Relaxed point defects in HfSe2BrI (C2)

Each is one defect in a periodic cell, named by the atoms that it adds and removes. Nearby atoms may have rearranged, and its site needn't be the most stable one. Unless it was free, the lattice is the bulk crystal's, which may come from another functional.

Se in place of one Hf atom (Br10Hf9I10Se21, charge -2), loosely relaxed in r2SCAN+rVV10:
50
Lattice="-9.411 0 6.5979 -7.9926 6.2759 -7.1078 -7.9926 -6.2759 -7.1078" pbc="T T T"
Se -15.524 0.035 -12.304
Se -18.371 0.021 -9.583
Se -11.559 0.016 -9.237
Br -12.779 -3.527 -8.674
Se -20.371 0.003 -8.342
Se -13.513 0.148 -7.951
Hf -18.474 -1.738 -7.459
Hf -18.434 1.703 -7.439
Se -23.155 -0.518 -7.097
Hf -11.468 1.751 -7.147
Hf -11.666 -1.672 -7.019
Se -8.331 -4.505 -6.712
Se -16.529 -0.014 -6.629
Se -9.693 -0.042 -6.165
Br -6.788 2.47 -5.66
Br -13.672 2.822 -5.743
I -17.196 3.592 -5.658
I -14.166 -2.426 -5.498
I -10.205 3.75 -5.459
Br -10.932 -3.397 -5.329
Se -18.465 -0.046 -5.309
I -6.727 -2.552 -5.213
Se -11.675 0.186 -4.936
Se -13.841 -0.052 -2.559
I -15.079 3.431 -2.384
Se -6.942 0.066 -2.331
I -18.708 -2.51 -2.088
Br -14.862 -3.597 -1.984
I -11.433 -2.54 -2.021
Br -18.589 2.375 -1.987
I -8.182 3.651 -2.047
Br -11.652 2.637 -1.869
I -4.502 -2.467 -1.84
Br -8.055 -3.609 -1.739
Se -15.789 -0.138 -1.263
Se -8.887 0.025 -1.028
Se -1.722 0.158 -0.812
Hf -17.29 4.486 -0.697
Hf -13.887 -1.841 -0.428
Hf -13.906 1.613 -0.416
Hf -6.923 -1.661 -0.208
Hf -7.017 1.784 -0.161
Se -11.941 -0.049 0.407
Se -5.067 0.115 0.662
Br -12.657 -3.691 1.157
Br -9.352 2.61 1.183
I -12.723 3.561 1.399
Se -13.868 -0.054 1.733
Se -7.013 0.044 1.976
Se -9.731 -0.58 4.093

Se in place of one Hf atom (Br10Hf9I10Se21, charge -4), loosely relaxed in r2SCAN+rVV10:
50
Lattice="-9.411 0 6.5979 -7.9926 6.2759 -7.1078 -7.9926 -6.2759 -7.1078" pbc="T T T"
Se -16.076 0.321 -11.889
Se -18.356 -0.025 -9.556
Se -11.701 -0.141 -9.287
I -12.667 3.543 -9.03
Br -12.721 -3.561 -8.696
Se -20.308 -0.019 -8.242
Se -13.523 -0.021 -7.831
Hf -18.382 -1.758 -7.426
Hf -18.377 1.698 -7.401
Hf -8.208 -4.88 -7.162
Hf -11.425 1.674 -7.228
Hf -11.513 -1.719 -7.103
Se -16.443 -0.036 -6.579
Se -23.579 0.09 -6.643
Se -9.578 -0.054 -6.328
Br -17.194 -3.622 -5.846
Br -13.724 2.67 -5.717
Br -10.33 -3.579 -5.617
I -17.241 3.603 -5.553
I -10.264 3.582 -5.543
I -13.8 -2.65 -5.404
I -6.807 -2.563 -5.429
Br -6.622 2.374 -5.449
Se -18.398 -0.036 -5.285
Se -11.493 0.033 -4.979
Se -13.814 0.016 -2.588
Se -6.874 -0.025 -2.257
Br -18.756 2.081 -2.282
I -18.57 -2.517 -2.207
I -11.506 -2.656 -2.119
I -15.012 3.62 -2.148
Br -14.984 -3.593 -1.975
I -8.09 3.568 -1.979
Br -11.561 2.66 -1.825
Br -8.123 -3.611 -1.659
Se -18.195 5.234 -1.443
Se -15.78 -0.046 -1.315
Se -2.697 0.335 -1.116
Se -8.831 -0.027 -0.969
Hf -13.876 -1.742 -0.469
Hf -13.971 1.708 -0.379
Hf -6.858 -1.716 -0.092
Hf -6.863 1.639 -0.087
Se -11.9 0.016 0.34
Se -4.81 -0.013 0.616
Br -12.667 -3.658 1.09
I -12.701 3.646 1.395
Se -13.802 -0.132 1.695
Se -6.956 -0.024 2
Se -9.28 0.351 4.035

Se in place of one Hf atom (Br10Hf9I10Se21, charge -1, atomic moments summing to 0.7 μB), relaxed in r2SCAN+rVV10:
50
Lattice="-9.411 0 6.5979 -7.9926 6.2759 -7.1078 -7.9926 -6.2759 -7.1078" pbc="T T T"
Se -15.665 -0.049 -12.193
Se -18.373 0.026 -9.587
Se -11.508 -0.045 -9.24
I -12.487 3.752 -8.942
Br -12.749 -3.576 -8.667
Se -20.342 0.048 -8.319
Se -13.471 0.054 -7.969
Hf -18.455 -1.711 -7.45
Hf -18.404 1.731 -7.441
Se -23.371 -0.27 -7.161
Hf -11.473 1.696 -7.14
Hf -11.613 -1.734 -7.033
Se -8.249 -4.502 -6.804
Se -16.507 -0.005 -6.618
Se -9.668 -0.076 -6.161
Br -13.707 2.733 -5.759
Br -6.789 2.571 -5.656
I -17.193 3.614 -5.65
I -14.061 -2.494 -5.502
Br -10.751 -3.537 -5.387
I -10.244 3.703 -5.443
Se -18.439 -0.003 -5.297
I -6.713 -2.571 -5.231
Se -11.66 0.096 -4.943
Se -13.84 0.006 -2.562
Se -6.922 0.04 -2.321
I -15.104 3.524 -2.339
I -18.625 -2.59 -2.072
Br -14.874 -3.528 -2.021
I -11.425 -2.516 -2.038
Br -18.581 2.332 -1.96
I -8.157 3.646 -2.032
Br -11.656 2.684 -1.868
Br -8.054 -3.627 -1.727
Se -15.783 -0.069 -1.259
Se -8.871 0.005 -1.026
Se -1.823 0.116 -0.755
Hf -17.407 4.461 -0.682
Hf -13.864 -1.787 -0.443
Hf -13.904 1.686 -0.429
Hf -6.912 -1.689 -0.195
Hf -7.006 1.753 -0.162
Se -11.944 0.023 0.4
Se -5.06 0.069 0.685
Br -12.635 -3.641 1.135
Br -9.354 2.638 1.199
I -12.789 3.699 1.365
Se -13.878 0.003 1.716
Se -7.016 0.032 1.975
Se -9.928 -0.623 4.088

Se in place of one Hf atom (Br10Hf9I10Se21, charge -3, atomic moments summing to 0.6 μB), relaxed in r2SCAN+rVV10:
50
Lattice="-9.411 0 6.5979 -7.9926 6.2759 -7.1078 -7.9926 -6.2759 -7.1078" pbc="T T T"
Se -16.039 0.189 -12.029
Se -18.333 -0.035 -9.543
Se -11.722 -0.113 -9.261
I -12.664 3.575 -9.003
Br -12.711 -3.565 -8.661
Se -20.281 -0.028 -8.245
Se -13.544 -0.02 -7.799
Hf -18.371 -1.766 -7.403
Hf -18.361 1.696 -7.397
Hf -8.255 -4.848 -7.333
Hf -11.441 1.68 -7.215
Hf -11.521 -1.703 -7.082
Se -23.606 0.025 -6.738
Se -16.431 -0.043 -6.58
Se -9.584 -0.031 -6.309
Br -17.178 -3.615 -5.827
Br -13.709 2.682 -5.68
Br -10.302 -3.582 -5.631
I -10.223 3.629 -5.584
I -6.839 -2.637 -5.476
I -17.245 3.602 -5.539
I -13.785 -2.646 -5.387
Br -6.598 2.368 -5.379
Se -18.381 -0.027 -5.278
Se -11.497 0.05 -4.958
Se -13.823 0.046 -2.562
Br -18.762 2.037 -2.301
I -18.569 -2.461 -2.22
Se -6.884 -0.024 -2.23
I -11.512 -2.652 -2.115
Br -15.026 -3.616 -1.988
I -8.085 3.573 -1.969
I -15.036 3.7 -2.045
Br -11.567 2.647 -1.799
Br -8.119 -3.614 -1.669
Se -18.188 5.215 -1.639
Se -15.778 -0.022 -1.276
Se -2.653 0.372 -1.099
Se -8.83 -0.039 -0.927
Hf -13.882 -1.761 -0.473
Hf -13.943 1.703 -0.325
Hf -6.865 -1.728 -0.077
Hf -6.877 1.654 -0.068
Se -11.906 -0.03 0.347
Se -4.864 -0.014 0.663
Br -12.684 -3.69 1.087
I -12.684 3.658 1.427
Se -13.806 -0.151 1.706
Se -6.935 -0.023 2.044
Se -9.308 0.422 3.882

Se in place of one I atom (Br10Hf10I9Se21, charge +1, atomic moments summing to 1.3 μB), relaxed in r2SCAN+rVV10:
50
Lattice="-9.411 0 6.5979 -7.9926 6.2759 -7.1078 -7.9926 -6.2759 -7.1078" pbc="T T T"
Se -15.975 -0.014 -12.065
Se -18.325 -0.024 -9.548
Se -11.484 0.004 -9.335
I -12.638 3.659 -9.022
Br -12.753 -3.543 -8.778
Se -20.278 -0.08 -8.279
Se -13.41 -0.004 -8.018
Hf -18.335 -1.872 -7.488
Hf -18.41 1.714 -7.448
Hf -11.484 -1.745 -7.203
Hf -11.474 1.731 -7.202
Hf -8.001 -4.566 -7.096
Hf -7.984 4.515 -7.084
Se -23.466 -0.015 -6.797
Se -16.447 -0.019 -6.643
Se -9.553 -0.01 -6.39
Br -17.244 -3.635 -5.776
Br -13.74 2.652 -5.771
Br -10.292 -3.645 -5.675
Br -6.773 2.636 -5.556
I -17.27 3.627 -5.612
I -13.806 -2.592 -5.493
Se -18.383 -0.028 -5.361
I -10.307 3.662 -5.376
I -6.835 -2.617 -5.313
Se -11.484 0.01 -5.074
Se -13.918 -0.016 -2.547
I -18.593 -2.63 -2.295
Se -6.995 0.048 -2.292
I -15.066 3.666 -2.205
I -11.597 -2.635 -2.13
Br -18.614 2.647 -2.032
Br -15.137 -3.651 -1.949
Br -11.609 2.569 -1.874
Br -8.166 -3.618 -1.775
Se -8.179 3.687 -1.786
Se -15.848 -0.014 -1.231
Se -8.899 -0.001 -0.979
Se -1.931 -0.026 -0.789
Hf -13.925 -1.768 -0.423
Hf -13.913 1.704 -0.409
Hf -7.079 1.937 -0.266
Hf -6.968 -1.802 -0.214
Se -11.991 -0.04 0.398
Se -5.1 0.033 0.512
Br -12.708 -3.673 1.087
I -12.738 3.65 1.361
Se -13.919 -0.023 1.715
Se -6.984 0.003 1.842
Se -9.424 -0.019 4.48

Se in place of one I atom (Br10Hf10I9Se21, charge +3), loosely relaxed in r2SCAN+rVV10:
50
Lattice="-9.411 0 6.5979 -7.9926 6.2759 -7.1078 -7.9926 -6.2759 -7.1078" pbc="T T T"
Se -15.983 0.005 -12.055
Se -18.324 -0.017 -9.428
Se -11.437 0.009 -9.311
I -12.639 3.572 -9.04
Br -12.769 -3.475 -8.789
Se -20.243 -0.109 -8.18
Se -13.352 0.023 -7.984
Hf -18.341 -2.066 -7.524
Hf -18.479 1.906 -7.444
Hf -11.435 -1.734 -7.182
Hf -11.401 1.722 -7.174
Hf -8.005 -4.554 -7.089
Hf -7.975 4.522 -7.063
Se -23.467 0.004 -6.765
Se -16.562 -0.007 -6.794
Se -9.494 -0.016 -6.368
Br -10.311 -3.673 -5.672
Br -17.188 -3.588 -5.728
Br -13.703 2.604 -5.687
I -13.796 -2.531 -5.485
Se -18.456 -0.064 -5.52
Br -6.781 2.644 -5.535
I -17.211 3.555 -5.531
I -10.328 3.723 -5.381
I -6.847 -2.601 -5.301
Se -11.418 0.018 -5.046
Se -13.997 0.001 -2.568
I -18.588 -2.624 -2.309
I -11.645 -2.6 -2.183
I -15.026 3.753 -2.181
Se -6.928 0.022 -2.136
Br -18.578 2.654 -2.009
Br -15.138 -3.671 -1.945
Br -11.652 2.512 -1.925
Se -8.265 3.577 -1.926
Br -8.225 -3.557 -1.823
Se -15.914 0.002 -1.23
Se -8.783 -0.028 -0.825
Se -1.926 -0.027 -0.781
Hf -13.988 -1.746 -0.444
Hf -13.965 1.692 -0.419
Hf -7.078 2.137 -0.319
Hf -6.902 -2.007 -0.178
Se -12.026 -0.043 0.365
Se -5.138 0.01 0.361
Br -12.707 -3.625 1.088
I -12.714 3.584 1.361
Se -13.936 -0.032 1.703
Se -6.965 -0.013 1.705
Se -9.421 -0.015 4.495

Se in place of one I atom (Br10Hf10I9Se21, charge +2, atomic moments summing to 0.7 μB), loosely relaxed in r2SCAN+rVV10:
50
Lattice="-9.411 0 6.5979 -7.9926 6.2759 -7.1078 -7.9926 -6.2759 -7.1078" pbc="T T T"
Se -15.996 -0.011 -12.082
Se -18.288 -0.026 -9.469
Se -11.473 0.019 -9.32
I -12.635 3.677 -9.025
Br -12.742 -3.558 -8.783
Se -20.236 -0.096 -8.235
Se -13.4 -0.005 -8.019
Hf -18.306 -1.977 -7.481
Hf -18.41 1.806 -7.444
Hf -11.487 -1.769 -7.212
Hf -11.48 1.761 -7.198
Hf -8.009 -4.548 -7.098
Hf -7.981 4.492 -7.078
Se -23.476 -0.012 -6.786
Se -16.474 -0.028 -6.676
Se -9.565 -0.008 -6.398
Br -13.749 2.643 -5.769
Br -17.246 -3.673 -5.747
Br -10.305 -3.648 -5.671
I -17.255 3.642 -5.598
I -13.841 -2.541 -5.519
Br -6.775 2.629 -5.547
Se -18.41 -0.032 -5.432
I -10.302 3.675 -5.366
I -6.841 -2.609 -5.315
Se -11.496 0.01 -5.098
Se -13.929 -0.01 -2.548
I -18.592 -2.615 -2.306
Se -6.99 0.049 -2.294
I -11.623 -2.637 -2.166
I -15.054 3.685 -2.197
Br -15.14 -3.669 -1.953
Br -18.606 2.645 -2.033
Br -11.609 2.556 -1.891
Br -8.17 -3.598 -1.77
Se -8.151 3.685 -1.765
Se -15.86 -0.015 -1.237
Se -8.895 -0.009 -0.979
Se -1.93 -0.029 -0.783
Hf -13.941 -1.78 -0.437
Hf -13.927 1.706 -0.41
Hf -7.064 1.902 -0.258
Hf -6.95 -1.786 -0.209
Se -12.001 -0.045 0.377
Se -5.08 0.045 0.522
Br -12.705 -3.66 1.087
I -12.742 3.638 1.362
Se -13.925 -0.035 1.696
Se -6.968 0.012 1.853
Se -9.42 -0.021 4.501

Se in place of one Br atom (Br9Hf10I10Se21, charge +1, atomic moments summing to 1.3 μB), loosely relaxed in r2SCAN+rVV10:
50
Lattice="-9.411 0 6.5979 -7.9926 6.2759 -7.1078 -7.9926 -6.2759 -7.1078" pbc="T T T"
Se -15.996 0.014 -12.083
Se -18.429 -0.018 -9.552
Se -11.478 -0.011 -9.341
I -12.642 3.628 -9.024
Br -12.688 -3.628 -8.742
Se -20.351 0.011 -8.229
Se -13.412 0.013 -8.034
Hf -18.384 1.751 -7.451
Hf -18.426 -1.749 -7.442
Hf -11.476 -1.747 -7.207
Hf -11.468 1.718 -7.208
Hf -7.985 -4.533 -7.096
Hf -7.985 4.528 -7.102
Se -23.47 -0.004 -6.788
Se -16.441 -0.023 -6.643
Se -9.543 -0.013 -6.393
Br -17.224 -3.625 -5.891
Br -13.749 2.609 -5.763
Br -10.276 -3.633 -5.678
Br -6.79 2.645 -5.568
I -17.269 3.623 -5.562
I -13.791 -2.616 -5.5
I -10.336 3.684 -5.423
I -6.829 -2.598 -5.298
Se -18.358 -0.043 -5.32
Se -11.477 -0.002 -5.081
Se -13.908 0.002 -2.528
I -18.566 -2.616 -2.316
Se -6.963 -0.044 -2.284
I -15.068 3.683 -2.197
I -11.549 -2.575 -2.128
I -8.135 3.629 -2.056
Br -18.61 2.649 -2.035
Br -15.104 -3.619 -1.928
Br -11.646 2.635 -1.839
Se -8.229 -3.695 -1.725
Se -15.839 -0.005 -1.213
Se -8.89 -0.023 -0.995
Se -1.914 0 -0.814
Hf -13.905 -1.739 -0.387
Hf -13.917 1.731 -0.4
Hf -7.009 -1.888 -0.226
Hf -6.972 1.771 -0.207
Se -11.985 0.007 0.427
Se -5.077 -0.025 0.577
Br -12.695 -3.617 1.117
I -12.746 3.68 1.386
Se -13.918 0.013 1.738
Se -7 -0.004 1.868
Se -9.391 0.016 4.48

Se in place of one Br atom (Br9Hf10I10Se21, charge +3), loosely relaxed in r2SCAN+rVV10:
50
Lattice="-9.411 0 6.5979 -7.9926 6.2759 -7.1078 -7.9926 -6.2759 -7.1078" pbc="T T T"
Se -16.001 0.033 -12.081
Se -18.448 -0.034 -9.485
Se -11.448 -0.01 -9.301
I -12.631 3.576 -9.058
Br -12.717 -3.56 -8.754
Se -20.339 0.029 -8.169
Se -13.361 0.017 -7.982
Hf -18.48 -1.872 -7.459
Hf -18.36 1.867 -7.471
Hf -11.422 -1.765 -7.184
Hf -11.425 1.753 -7.195
Hf -7.977 -4.525 -7.093
Hf -7.977 4.544 -7.095
Se -23.464 0.013 -6.758
Se -16.516 -0.081 -6.738
Se -9.503 -0.002 -6.398
Br -17.196 -3.59 -5.858
Br -10.286 -3.663 -5.671
Br -13.715 2.575 -5.718
Br -6.805 2.657 -5.565
I -13.776 -2.571 -5.459
I -17.213 3.539 -5.497
Se -18.408 -0.064 -5.424
I -10.366 3.766 -5.432
I -6.846 -2.576 -5.287
Se -11.427 0.014 -5.086
Se -13.955 0.014 -2.526
I -18.551 -2.594 -2.319
I -15.037 3.743 -2.181
I -11.561 -2.505 -2.124
Se -6.932 -0.069 -2.142
I -8.191 3.571 -2.12
Br -18.582 2.66 -2.025
Br -15.095 -3.632 -1.917
Br -11.667 2.581 -1.872
Se -8.229 -3.725 -1.81
Se -15.877 -0.002 -1.206
Se -8.809 -0.043 -0.859
Se -1.901 0.016 -0.829
Hf -13.931 -1.739 -0.381
Hf -13.957 1.726 -0.401
Hf -7.029 -2.135 -0.278
Hf -6.949 1.954 -0.198
Se -12.017 0.016 0.433
Se -5.153 -0.043 0.43
Br -12.664 -3.587 1.115
I -12.763 3.656 1.393
Se -13.947 0.015 1.738
Se -7.033 -0.024 1.707
Se -9.371 0.027 4.484

Se in place of one Br atom (Br9Hf10I10Se21, charge +2, atomic moments summing to 0.7 μB), loosely relaxed in r2SCAN+rVV10:
50
Lattice="-9.411 0 6.5979 -7.9926 6.2759 -7.1078 -7.9926 -6.2759 -7.1078" pbc="T T T"
Se -16.008 0.02 -12.093
Se -18.398 -0.025 -9.496
Se -11.488 0 -9.308
I -12.628 3.654 -9.029
Br -12.688 -3.635 -8.756
Se -16.17 2.53 -8.814
Se -20.316 0.02 -8.199
Se -13.414 0.044 -8.012
Hf -18.344 1.824 -7.458
Hf -18.418 -1.815 -7.436
Hf -11.49 -1.79 -7.209
Hf -11.473 1.77 -7.205
Hf -7.993 -4.523 -7.098
Hf -7.983 4.517 -7.099
Se -23.476 0.007 -6.781
Se -16.446 -0.045 -6.654
Se -9.565 -0.017 -6.411
Br -17.226 -3.652 -5.88
Br -13.747 2.611 -5.755
Br -10.292 -3.642 -5.672
Br -6.788 2.646 -5.566
I -13.825 -2.58 -5.518
I -17.265 3.634 -5.539
Se -18.368 -0.058 -5.366
I -10.336 3.698 -5.405
I -6.845 -2.582 -5.299
Se -11.498 -0.007 -5.118
Se -13.908 0.008 -2.523
I -18.571 -2.595 -2.322
Se -6.972 -0.049 -2.296
I -15.061 3.699 -2.196
I -11.551 -2.562 -2.146
I -8.124 3.625 -2.055
Br -18.601 2.645 -2.033
Br -15.11 -3.629 -1.927
Br -11.646 2.624 -1.854
Se -15.839 -0.008 -1.217
Se -8.889 -0.037 -0.992
Se -1.914 -0.002 -0.81
Hf -13.907 -1.759 -0.386
Hf -13.923 1.738 -0.404
Hf -7.007 -1.892 -0.233
Hf -6.977 1.755 -0.214
Se -11.992 0.006 0.418
Se -5.078 -0.029 0.56
Br -12.682 -3.612 1.12
I -12.753 3.675 1.392
Se -13.925 0.009 1.721
Se -6.99 -0.008 1.869
Se -9.391 0.019 4.492

I in place of one Hf atom (Br10Hf9I11Se20, charge +1), loosely relaxed in r2SCAN+rVV10:
50
Lattice="-9.411 0 6.5979 -7.9926 6.2759 -7.1078 -7.9926 -6.2759 -7.1078" pbc="T T T"
Se -15.338 -0.719 -11.858
Se -18.335 0.05 -9.626
Se -11.648 0.061 -9.358
Br -12.834 -3.61 -8.725
Se -20.302 0.099 -8.355
Se -13.55 0.107 -8.009
Hf -18.484 -1.693 -7.48
Hf -18.338 1.745 -7.466
Hf -11.512 1.706 -7.196
Hf -11.696 -1.738 -7.146
Se -23.587 0.08 -7.051
Hf -7.971 4.318 -7.067
Se -16.496 -0.03 -6.639
Se -9.693 -0.13 -6.345
Br -13.7 2.72 -5.714
Br -6.82 2.282 -5.648
I -17.176 3.599 -5.582
Br -10.705 -3.531 -5.55
I -14.057 -2.469 -5.524
I -10.267 3.597 -5.368
Se -18.43 0.003 -5.327
I -6.481 -2.401 -5.202
Se -11.619 0.035 -5.035
Se -13.755 0.037 -2.622
I -18.893 -2.423 -2.47
Se -6.969 -0.005 -2.27
I -15.134 3.601 -2.243
Br -14.667 -3.555 -2.126
I -11.317 -2.483 -2.126
Br -18.585 2.317 -1.972
I -8.236 3.588 -2.036
Br -11.702 2.719 -1.897
I -4.477 -2.42 -1.808
Br -8.007 -3.614 -1.71
Se -15.688 -0.125 -1.324
Se -8.907 -0.023 -0.971
Hf -13.698 -1.766 -0.55
I -17.376 -4.218 -0.532
Se -1.794 0.087 -0.47
Hf -13.885 1.694 -0.445
Hf -6.918 -1.697 -0.13
Hf -7.056 1.765 -0.147
Se -11.868 0.063 0.368
Se -5.099 0.101 0.753
Br -12.569 -3.603 1.075
Br -9.405 2.66 1.207
I -12.932 3.839 1.277
Se -13.757 0.058 1.73
Se -7.081 0.07 1.994
Se -10.068 -0.719 4.327

I in place of one Hf atom (Br10Hf9I11Se20, charge -1), loosely relaxed in r2SCAN+rVV10:
50
Lattice="-9.411 0 6.5979 -7.9926 6.2759 -7.1078 -7.9926 -6.2759 -7.1078" pbc="T T T"
Se -15.509 -0.536 -12.001
Se -18.292 0.075 -9.631
Se -11.75 0.023 -9.263
I -12.49 3.782 -8.851
Br -12.789 -3.617 -8.679
Se -20.289 0.106 -8.402
Se -13.599 0.047 -7.836
Hf -18.459 -1.664 -7.495
Hf -18.341 1.758 -7.469
Se -23.627 0.004 -7.207
Hf -11.652 -1.753 -7.079
Hf -11.535 1.651 -7.11
Hf -8.048 4.304 -7.142
Se -16.48 0.005 -6.611
Se -9.707 -0.112 -6.231
Br -17.381 -3.569 -5.893
I -20.936 -2.389 -5.873
Br -13.71 2.75 -5.664
Br -10.517 -3.545 -5.609
Br -6.787 2.359 -5.633
I -17.201 3.621 -5.604
I -14.006 -2.554 -5.458
Se -18.457 0.022 -5.356
I -10.28 3.634 -5.389
I -6.558 -2.405 -5.165
Se -11.644 0.02 -4.925
Se -13.765 0.045 -2.568
I -18.9 -2.281 -2.519
Se -6.924 0.013 -2.255
I -15.2 3.53 -2.29
I -11.329 -2.485 -2.082
Br -14.586 -3.482 -2.034
I -8.178 3.616 -2.017
Br -18.573 2.102 -1.908
Br -11.699 2.777 -1.928
Br -7.994 -3.591 -1.695
I -17.206 -4.37 -1.277
Se -15.692 -0.148 -1.246
Se -8.887 0.011 -0.978
Se -1.768 0.179 -0.569
Hf -13.886 1.709 -0.442
Hf -13.699 -1.673 -0.343
Hf -6.914 -1.679 -0.122
Hf -7.026 1.748 -0.131
Se -11.798 0.175 0.344
Se -5.079 0.089 0.796
Br -12.579 -3.63 1.129
Se -13.695 0.049 1.731
Se -7.073 0.056 2.03
Se -10.366 -1.02 4.24

I in place of one Hf atom (Br10Hf9I11Se20, charge -3), loosely relaxed in r2SCAN+rVV10:
50
Lattice="-9.411 0 6.5979 -7.9926 6.2759 -7.1078 -7.9926 -6.2759 -7.1078" pbc="T T T"
Se -16.066 -0.35 -12.002
Se -18.354 0.079 -9.572
Se -11.528 -0.116 -9.248
I -12.614 3.648 -8.963
Br -12.746 -3.634 -8.722
Se -20.543 -0.002 -8.112
Se -13.503 -0.039 -7.983
Hf -18.469 -1.615 -7.507
Hf -18.503 1.73 -7.517
Hf -11.566 1.62 -7.156
Hf -8.313 4.599 -7.235
Hf -11.479 -1.823 -7.107
Se -16.531 0.06 -6.593
Se -22.245 -0.403 -6.241
Se -9.661 -0.071 -6.217
Br -17.301 -3.563 -5.946
Br -13.821 2.671 -5.758
I -17.253 3.629 -5.684
Br -6.792 2.585 -5.639
Br -10.483 -3.592 -5.534
I -13.938 -2.593 -5.509
I -10.41 3.571 -5.38
I -6.76 -2.176 -5.272
Se -18.503 0.066 -5.327
Se -11.648 0.017 -4.978
Se -13.892 0.16 -2.67
Se -6.947 0.029 -2.323
I -18.599 -2.582 -2.198
I -11.488 -2.503 -2.169
I -15.237 3.822 -2.166
Br -14.89 -3.436 -2.094
I -8.179 3.636 -2.04
Br -18.691 2.398 -1.945
Br -11.77 2.812 -1.913
Br -8.118 -3.587 -1.779
Se -15.821 0.003 -1.334
Se -8.914 0.029 -1.051
Se -2.096 0.066 -0.737
Hf -13.86 -1.631 -0.503
Hf -13.992 1.77 -0.486
Hf -6.974 -1.71 -0.209
Hf -6.998 1.73 -0.186
I -16.389 -5.318 -0.129
Se -11.911 0.189 0.249
Se -5.073 0.005 0.679
Br -12.674 -3.441 1.085
I -12.68 3.583 1.477
Se -13.822 0.037 1.62
Se -7.074 0.028 1.944
Se -10.178 -0.562 4.052

I in place of one Hf atom (Br10Hf9I11Se20, charge -5), loosely relaxed in r2SCAN+rVV10:
50
Lattice="-9.411 0 6.5979 -7.9926 6.2759 -7.1078 -7.9926 -6.2759 -7.1078" pbc="T T T"
Se -15.896 0.279 -12.208
Se -18.342 0.061 -9.614
Se -11.715 -0.197 -9.172
I -12.61 3.538 -8.965
Br -12.701 -3.637 -8.622
Se -20.321 0.069 -8.329
Se -13.608 -0.081 -7.807
Hf -18.386 -1.688 -7.531
Hf -18.375 1.748 -7.42
Hf -11.53 1.595 -7.127
Hf -11.592 -1.797 -6.966
Se -23.227 0.123 -6.719
Se -16.455 0.013 -6.629
Se -9.689 -0.105 -6.139
Br -17.273 -3.49 -6.021
Br -13.879 2.607 -5.732
I -6.79 -2.592 -5.452
Br -6.642 2.432 -5.498
I -17.295 3.647 -5.534
Br -10.529 -3.57 -5.442
I -13.957 -2.621 -5.38
Se -18.428 -0.018 -5.35
I -10.505 3.464 -5.328
Se -11.668 -0.01 -4.885
Se -13.813 0.023 -2.547
Se -7 -0.064 -2.287
Br -18.75 1.738 -2.213
I -14.92 3.563 -2.234
I -18.573 -2.533 -2.075
I -11.487 -2.548 -2.059
I -8.077 3.606 -2.072
Br -14.896 -3.566 -2
Br -11.569 2.658 -1.836
Br -8.137 -3.56 -1.681
I -17.918 4.731 -1.459
Se -15.77 -0.058 -1.257
Hf -17.122 -5.027 -1.004
Se -8.887 -0.004 -0.905
Se -2.166 0.345 -0.942
Hf -13.853 -1.704 -0.395
Hf -13.956 1.725 -0.35
Hf -6.924 1.647 -0.077
Hf -6.922 -1.668 -0.022
Se -11.909 0.071 0.408
Se -5.015 -0.064 0.559
Br -12.642 -3.62 1.125
I -12.709 3.701 1.368
Se -13.819 -0.093 1.76
Se -7.152 0.223 2.218
Se -9.222 0.75 3.483

I in place of one Hf atom (Br10Hf9I11Se20, charge -2, atomic moments summing to 0.6 μB), loosely relaxed in r2SCAN+rVV10:
50
Lattice="-9.411 0 6.5979 -7.9926 6.2759 -7.1078 -7.9926 -6.2759 -7.1078" pbc="T T T"
Se -16.186 -0.292 -12.117
Se -18.392 0.092 -9.561
Se -11.514 -0.11 -9.258
I -12.644 3.643 -8.971
Br -12.759 -3.646 -8.736
Se -20.517 -0.024 -8.106
Se -13.492 -0.036 -7.999
Hf -18.445 -1.617 -7.497
Hf -18.517 1.745 -7.49
Hf -11.565 1.615 -7.167
Hf -8.224 4.529 -7.192
Hf -11.478 -1.838 -7.128
Se -16.536 0.081 -6.584
Se -9.653 -0.083 -6.253
Se -22.209 -0.506 -6.168
Br -17.308 -3.551 -5.931
Br -13.812 2.686 -5.757
Br -6.803 2.586 -5.656
Br -10.501 -3.628 -5.561
I -17.279 3.647 -5.642
I -13.942 -2.577 -5.521
I -10.374 3.555 -5.37
I -6.773 -2.143 -5.282
Se -18.502 0.066 -5.314
Se -11.633 0.015 -5.002
Se -13.871 0.163 -2.677
Se -6.969 0.026 -2.31
I -18.601 -2.632 -2.212
I -11.482 -2.497 -2.17
I -15.207 3.835 -2.173
Br -14.89 -3.434 -2.111
Br -18.677 2.44 -1.975
I -8.164 3.667 -2.048
Br -11.753 2.813 -1.905
Br -8.133 -3.583 -1.75
Se -15.811 0.007 -1.356
Se -8.934 0.043 -1.035
Se -2.212 -0.152 -0.808
Hf -13.853 -1.634 -0.512
Hf -13.973 1.76 -0.502
Hf -7.002 -1.702 -0.195
Hf -7.017 1.755 -0.194
I -16.287 -5.276 -0.11
Se -11.905 0.194 0.253
Se -5.109 0.03 0.706
Br -12.708 -3.464 1.092
I -12.679 3.589 1.495
Se -13.838 0.036 1.606
Se -7.089 0.043 1.949
Se -10.073 -0.414 4.173
